Relaxed crystal structures

VMo3 (Fm-3m), relaxed in PBEsol:
{"group": "Fm-3m", "cell": {"a": 6.172}, "sites": [["V", "4a", 0, 0, 0], ["Mo", "4b", 0.5, 0.5, 0.5], ["Mo", "8c", 0.25, 0.25, 0.25]]}

Mo3Rh4 (P21/m), relaxed in r2SCAN:
{"group": "P2_1/m", "cell": {"a": 4.798, "b": 4.371, "c": 9.877, "beta": 103.92}, "sites": [["Mo", "2e", 0.7629, 0.25, 0.8625], ["Mo", "2e", 0.8995, 0.25, 0.1443], ["Mo", "2e", 0.6312, 0.25, 0.5726], ["Rh", "2e", 0.3243, 0.25, -0.0032], ["Rh", "2e", 0.4744, 0.25, 0.2838], ["Rh", "2e", 0.0433, 0.25, 0.4287], ["Rh", "2e", 0.1921, 0.25, 0.7119]]}

Nb3Mo7 (P4/mmm), relaxed in r2SCAN:
{"group": "P4/mmm", "cell": {"a": 3.19, "c": 16.006}, "sites": [["Nb", "1a", 0, 0, 0], ["Mo", "2h", 0.5, 0.5, 0.1029], ["Mo", "2g", 0, 0, 0.1981], ["Nb", "2h", 0.5, 0.5, 0.3016], ["Mo", "2g", 0, 0, 0.4027], ["Mo", "1d", 0.5, 0.5, 0.5]]}
